Relaxed structures: P4132 Ta3Al2C(100) on Fm-3m Cu(100)

1 cell of Ta3Al2C(100) on 8 of Cu(100), with [001] along [001]; the film is strained by +1.4% and +1.4% in the plane and −0.9% along its normal. The learned potential PET-MAD placed the film on the substrate, for up to three pairs of terminations. DFT then relaxed up to 6 Å on each side of the interface, with the rest of the substrate held and the rest of the film rigid, and the same atoms of each slab alone.

The interface (14 Al, 7 C, 56 Cu and 21 Ta atoms), relaxed in r2SCAN+rVV10:
98
Lattice="5.0479 5.0479 0 -5.0479 5.0479 0 0 0 38.4" pbc="T T F"
Cu 0 2.523 7.495
Cu -2.524 5.047 7.495
Cu 0 5.047 7.495
Cu 2.524 5.047 7.495
Cu -2.524 7.571 7.495
Cu 0 7.571 7.495
Cu 2.524 7.571 7.495
Cu 0 10.095 7.495
Cu 1.261 1.261 9.213
Cu -1.263 3.784 9.213
Cu 1.261 3.784 9.213
Cu 3.785 3.785 9.213
Cu -1.263 6.308 9.213
Cu 1.261 6.308 9.213
Cu 3.785 6.308 9.213
Cu 1.261 8.832 9.213
Cu 0.001 0.001 10.991
Cu -2.523 2.525 10.991
Cu 0.001 2.525 10.991
Cu 2.525 2.525 10.991
Cu -2.523 5.049 10.991
Cu 0.001 5.049 10.991
Cu 2.525 5.049 10.991
Cu 0.001 7.573 10.991
Cu -1.262 1.262 12.745
Cu 1.262 1.262 12.745
Cu -3.786 3.786 12.745
Cu -1.262 3.786 12.745
Cu 1.262 3.786 12.745
Cu 3.786 3.786 12.745
Cu -1.262 6.31 12.745
Cu 1.262 6.31 12.745
Cu -2.527 2.541 14.515
Cu 0.011 2.523 14.485
Cu -2.519 5.018 14.51
Cu 0.007 5.04 14.464
Cu 2.52 5.058 14.535
Cu -0.005 7.592 14.494
Cu 0.001 10.078 14.466
Cu -2.517 7.555 14.571
Cu -1.22 1.328 16.247
Cu 1.184 3.82 16.229
Cu -3.848 6.144 16.245
Cu -1.274 3.77 16.316
Cu -1.18 6.181 16.25
Cu 1.218 6.426 16.279
Cu -1.137 8.902 16.276
Cu -3.779 3.784 16.403
Cu -2.504 7.506 17.547
Cu 2.514 5.213 17.804
Cu 0.116 2.308 18.122
Cu 0.062 4.935 18.065
Cu -2.504 2.788 18.171
Cu -0.123 7.343 18.337
Cu -0.058 9.812 18.455
Cu -2.475 5.271 18.577
Ta 2.331 3.547 19.678
Al 3.31 6.277 19.808
C -0.666 8.257 20.03
Ta -0.594 3.779 20.23
Al 0.879 1.23 20.323
Ta 1.41 8.498 20.575
Ta -1.4 6.416 21.151
Al 1.332 5.562 21.41
C -1.952 4.314 21.771
Ta 3.983 4.331 21.878
Al 1.368 3.031 22.219
Ta -1.498 2.194 22.406
Ta -3.528 5.151 22.966
Al 0.654 7.372 23.153
Ta -0.614 4.75 23.535
C 4.457 5.607 23.572
Al -1.849 7.367 23.912
Ta 2.316 5.174 24.124
Ta 0.263 2.197 24.759
Al -2.595 3.054 24.925
C 0.649 4.304 25.306
Ta -0.175 9.354 25.303
Al -2.592 5.566 25.68
Ta 0.246 6.422 25.864
Ta 2.318 3.435 26.454
Al 3.173 6.298 26.672
C -0.592 8.041 27.046
Ta -0.624 3.87 27.055
Al 0.638 1.261 27.432
Ta 1.517 8.524 27.638
Ta -1.526 6.405 28.201
Al 1.365 5.582 28.407
Ta 3.959 4.289 28.702
C -1.965 4.284 28.874
Al 1.33 3.065 29.22
Ta -1.425 2.167 29.361
Ta -3.724 5.274 29.951
Ta -0.572 4.841 30.286
Al 0.814 7.336 30.295
C 4.364 5.495 30.505
Ta 2.458 5.061 30.937
Al -1.867 7.313 30.895

The strained slab of P4132 Ta3Al2C(100) alone (14 Al, 7 C and 21 Ta atoms), relaxed in r2SCAN+rVV10:
42
Lattice="5.0479 5.0479 0 -5.0479 5.0479 0 0 0 25.6" pbc="T T F"
Ta 2.478 3.55 7.134
Al 3.257 6.339 7.165
C -0.669 8.173 7.568
Al 0.856 1.254 7.812
Ta -0.548 3.765 7.839
Ta 1.344 8.369 8.15
Ta -1.394 6.402 8.69
Al 1.372 5.553 8.864
C -1.959 4.294 9.231
Ta 3.982 4.33 9.364
Al 1.407 3.044 9.692
Ta -1.484 2.175 9.897
Ta -3.507 5.114 10.456
Al 0.669 7.343 10.659
Ta -0.591 4.725 11.016
C -0.559 0.559 11.059
Al -1.84 7.351 11.41
Ta 2.339 5.151 11.62
Ta 0.284 2.185 12.262
Al -2.571 3.044 12.422
C 0.672 4.294 12.802
Ta -0.152 9.344 12.799
Al -2.569 5.557 13.177
Ta 0.269 6.412 13.36
Ta 2.342 3.425 13.95
Al 3.196 6.288 14.169
C -0.568 8.031 14.543
Ta -0.601 3.86 14.551
Al 0.661 1.251 14.928
Ta 1.541 8.514 15.134
Ta -1.503 6.395 15.698
Al 1.389 5.572 15.903
Ta 3.982 4.279 16.199
C -1.942 4.274 16.371
Al 1.353 3.055 16.717
Ta -1.402 2.157 16.857
Ta -3.7 5.264 17.448
Ta -0.549 4.831 17.782
Al 0.837 7.327 17.791
C 4.387 5.485 18.001
Ta 2.481 5.051 18.433
Al -1.844 7.303 18.392

The interface (14 Al, 7 C, 56 Cu and 21 Ta atoms), relaxed in r2SCAN+rVV10:
98
Lattice="5.0479 5.0479 0 -5.0479 5.0479 0 0 0 38.4" pbc="T T F"
Cu 0 2.523 7.365
Cu -2.524 5.047 7.365
Cu 0 5.047 7.365
Cu 2.524 5.047 7.365
Cu -2.524 7.571 7.365
Cu 0 7.571 7.365
Cu 2.524 7.571 7.365
Cu 0 10.095 7.365
Cu 1.261 1.261 9.083
Cu -1.263 3.784 9.083
Cu 1.261 3.784 9.083
Cu 3.785 3.785 9.083
Cu -1.263 6.308 9.083
Cu 1.261 6.308 9.083
Cu 3.785 6.308 9.083
Cu 1.261 8.832 9.083
Cu 0.001 0.001 10.861
Cu -2.523 2.525 10.861
Cu 0.001 2.525 10.861
Cu 2.525 2.525 10.861
Cu -2.523 5.049 10.861
Cu 0.001 5.049 10.861
Cu 2.525 5.049 10.861
Cu 0.001 7.573 10.861
Cu -1.262 1.262 12.615
Cu 1.262 1.262 12.615
Cu -3.786 3.786 12.615
Cu -1.262 3.786 12.615
Cu 1.262 3.786 12.615
Cu 3.786 3.786 12.615
Cu -1.262 6.31 12.615
Cu 1.262 6.31 12.615
Cu -0.009 5.045 14.345
Cu 0.003 7.577 14.348
Cu 0.015 0.022 14.366
Cu -2.515 2.532 14.395
Cu 0.003 2.516 14.354
Cu 2.509 2.515 14.39
Cu 2.523 5.043 14.409
Cu -2.529 5.075 14.383
Cu -1.172 1.289 16.107
Cu 1.191 3.729 16.117
Cu -3.795 3.853 16.112
Cu -1.257 6.323 16.15
Cu 1.154 6.322 16.103
Cu -1.192 8.768 16.124
Cu -1.244 3.854 16.168
Cu -3.752 6.312 16.302
Cu 2.543 5.073 17.568
Cu 2.427 7.601 17.682
Cu -0.163 2.474 18.029
Cu 2.402 2.783 18.025
Cu 0.063 9.881 18.047
Cu -2.233 5.195 18.074
Cu -0.038 7.332 18.135
Cu 0.225 4.877 18.162
C -1.665 6.754 19.331
Al -3.102 3.602 19.747
Ta 3.223 6.09 19.672
Ta 1.221 1.309 19.939
Ta -0.961 8.495 20.423
Al 1.247 4.234 20.457
C -0.406 0.524 21.122
Ta -1.285 5.593 21.09
Al 1.305 6.821 21.527
Ta -0.852 2.699 21.644
Ta -3.857 4.721 22.281
Al 2.042 2.566 22.399
C -1.751 4.339 22.82
Ta 3.31 5.161 22.816
Al -0.507 7.576 23.19
Ta 0.376 4.744 23.388
Ta -2.594 2.667 24.024
Al 0.249 1.81 24.188
Ta -2.163 5.606 24.578
C 2.026 5.597 24.576
Al 0.241 9.391 24.951
Ta 2.453 3.486 25.136
Ta 0.387 6.47 25.759
Al -0.473 3.633 25.923
Ta 3.32 6.039 26.3
C -1.726 6.879 26.323
Al -2.991 3.625 26.705
Ta 1.208 1.402 26.884
Ta -0.855 8.531 27.506
Al 1.344 4.309 27.698
C -0.443 0.561 28.062
Ta -1.266 5.588 28.07
Al 1.329 6.825 28.464
Ta -0.869 2.68 28.558
Ta -3.791 4.777 29.261
Al 2.073 2.524 29.545
Ta 3.252 5.155 29.641
C -1.735 4.359 29.879
Ta 0.304 4.685 30.294
Al -0.289 7.685 30.307
Ta -2.486 2.612 30.813
Al 0.067 1.686 31.092

The strained slab of P4132 Ta3Al2C(100) alone (14 Al, 7 C and 21 Ta atoms), relaxed in r2SCAN+rVV10:
42
Lattice="5.0479 5.0479 0 -5.0479 5.0479 0 0 0 25.6" pbc="T T F"
Ta 3.215 6.061 7.058
Al -2.902 3.659 7.198
Ta 1.095 1.174 7.34
C -2.292 7.34 7.505
Al 1.42 4.14 7.876
Ta -0.749 8.626 7.892
C -0.483 0.558 8.584
Ta -1.382 5.646 8.622
Al 1.293 6.777 8.844
Ta -0.831 2.678 9.013
Al 2.048 2.547 9.835
Ta -3.874 4.765 9.763
C -1.752 4.298 10.238
Ta 3.271 5.156 10.257
Al -0.476 7.588 10.608
Ta 0.387 4.726 10.8
Ta -2.594 2.687 11.446
Al 0.234 1.821 11.624
Ta -2.161 5.639 11.986
C 1.997 5.621 12.007
Al 0.226 9.403 12.383
Ta 2.437 3.498 12.568
Ta 0.371 6.482 13.191
Al -0.489 3.645 13.355
Ta 3.304 6.051 13.732
C -1.742 6.891 13.756
Al -3.007 3.637 14.138
Ta 1.192 1.414 14.316
Ta -0.87 8.543 14.938
Al 1.328 4.321 15.131
C -0.458 0.573 15.494
Ta -1.282 5.6 15.502
Al 1.314 6.837 15.897
Ta -0.884 2.692 15.991
Ta -3.807 4.789 16.693
Al 2.057 2.536 16.977
Ta 3.237 5.167 17.073
C -1.751 4.372 17.311
Ta 0.288 4.697 17.726
Al -0.305 7.697 17.739
Ta -2.502 2.624 18.245
Al 0.052 1.698 18.524

The interface (14 Al, 7 C, 56 Cu and 21 Ta atoms), relaxed in r2SCAN+rVV10:
98
Lattice="5.0479 5.0479 0 -5.0479 5.0479 0 0 0 38.4" pbc="T T F"
Cu 0 2.523 7.52
Cu -2.524 5.047 7.52
Cu 0 5.047 7.52
Cu 2.524 5.047 7.52
Cu -2.524 7.571 7.52
Cu 0 7.571 7.52
Cu 2.524 7.571 7.52
Cu 0 10.095 7.52
Cu 1.261 1.261 9.238
Cu -1.263 3.784 9.238
Cu 1.261 3.784 9.238
Cu 3.785 3.785 9.238
Cu -1.263 6.308 9.238
Cu 1.261 6.308 9.238
Cu 3.785 6.308 9.238
Cu 1.261 8.832 9.238
Cu 0.001 0.001 11.016
Cu -2.523 2.525 11.016
Cu 0.001 2.525 11.016
Cu 2.525 2.525 11.016
Cu -2.523 5.049 11.016
Cu 0.001 5.049 11.016
Cu 2.525 5.049 11.016
Cu 0.001 7.573 11.016
Cu -1.262 1.262 12.77
Cu 1.262 1.262 12.77
Cu -3.786 3.786 12.77
Cu -1.262 3.786 12.77
Cu 1.262 3.786 12.77
Cu 3.786 3.786 12.77
Cu -1.262 6.31 12.77
Cu 1.262 6.31 12.77
Cu 0.006 0.02 14.538
Cu 2.509 2.527 14.531
Cu -2.547 5.046 14.51
Cu 0.009 5.037 14.509
Cu 2.515 5.05 14.528
Cu 2.524 7.547 14.527
Cu 0.015 7.561 14.522
Cu -0.024 2.506 14.554
Cu 3.819 3.82 16.219
Cu -1.24 6.262 16.239
Cu 1.242 1.245 16.318
Cu -1.331 3.803 16.254
Cu 1.204 3.798 16.298
Cu 1.29 8.773 16.304
Cu 1.25 6.288 16.351
Cu 3.702 6.281 16.405
Cu -2.414 7.573 17.832
Cu -0.198 2.669 17.979
Cu -4.907 4.946 18.019
Cu -0.066 7.612 18.094
Cu 2.386 4.868 18.153
Cu -2.465 4.959 18.181
Cu -0.045 5.136 18.171
Cu 2.271 7.493 18.381
Al 3.866 6.019 19.575
Ta 1.396 1.769 19.766
Al -0.743 6.652 20.201
Ta -1.28 3.74 20.264
Ta 0.792 9.198 20.685
C 0.761 3.403 20.882
Al 1.927 6.641 21.089
Ta 2.849 3.867 21.219
Ta -0.174 1.657 22.055
Al -2.336 5.866 22.084
Ta 0.283 4.634 22.535
C 4.562 4.602 22.456
Al -2.333 3.366 22.875
Ta -0.108 7.566 22.99
Ta 2.852 5.47 23.685
Al 2.01 2.661 23.852
Ta -4.306 5.063 24.254
C 0.744 5.942 24.256
Al -0.508 2.674 24.642
Ta -1.377 5.507 24.805
Ta 1.616 7.573 25.43
Al -1.224 8.435 25.613
C -3.029 4.637 25.994
Ta 1.195 4.639 25.991
Al 3.822 5.897 26.361
Ta 1.597 1.706 26.538
Ta -1.367 3.753 27.171
Al -0.51 6.625 27.348
C 0.762 3.337 27.741
Ta 0.753 9.22 27.718
Al 2.011 6.651 28.135
Ta 2.878 3.787 28.258
Ta -0.156 1.706 28.938
Al -2.301 5.875 29.08
C 4.53 4.625 29.402
Ta 0.348 4.702 29.366
Al -2.257 3.285 30.04
Ta -0.209 7.606 30.096
Ta 2.935 5.234 30.688
C 1.123 6.176 30.708
Al 1.882 2.665 30.819
Ta -4.221 5.047 30.916

The strained slab of P4132 Ta3Al2C(100) alone (14 Al, 7 C and 21 Ta atoms), relaxed in r2SCAN+rVV10:
42
Lattice="5.0479 5.0479 0 -5.0479 5.0479 0 0 0 25.6" pbc="T T F"
Al 3.976 5.782 7.049
Ta 1.435 1.6 7.36
Ta -1.358 3.719 7.862
Al -0.734 6.638 7.895
C 0.697 3.386 8.234
Ta 0.764 9.226 8.523
Al 1.96 6.594 8.613
Ta 2.75 3.724 8.921
Ta -0.122 1.71 9.632
Al -2.367 5.854 9.713
Ta 0.25 4.621 10.051
C 4.459 4.646 10.08
Al -2.365 3.344 10.47
Ta -0.189 7.544 10.636
Ta 2.813 5.469 11.282
Al 1.974 2.647 11.464
C 0.712 5.896 11.831
Ta -4.335 5.052 11.851
Al -0.543 2.66 12.244
Ta -1.395 5.485 12.413
Ta 1.585 7.556 13.035
Al -1.255 8.417 13.219
C -3.06 4.619 13.599
Ta 1.164 4.622 13.596
Al 3.791 5.88 13.966
Ta 1.566 1.689 14.143
Ta -1.398 3.736 14.776
Al -0.541 6.608 14.953
C 0.731 3.32 15.346
Ta 0.722 9.203 15.323
Al 1.98 6.633 15.74
Ta 2.847 3.769 15.863
Ta -0.187 1.689 16.543
Al -2.332 5.857 16.685
C 4.499 4.607 17.007
Ta 0.317 4.684 16.971
Al -2.288 3.268 17.645
Ta -0.24 7.589 17.701
Ta 2.904 5.217 18.293
C 1.092 6.159 18.313
Al 1.851 2.647 18.424
Ta -4.252 5.029 18.521
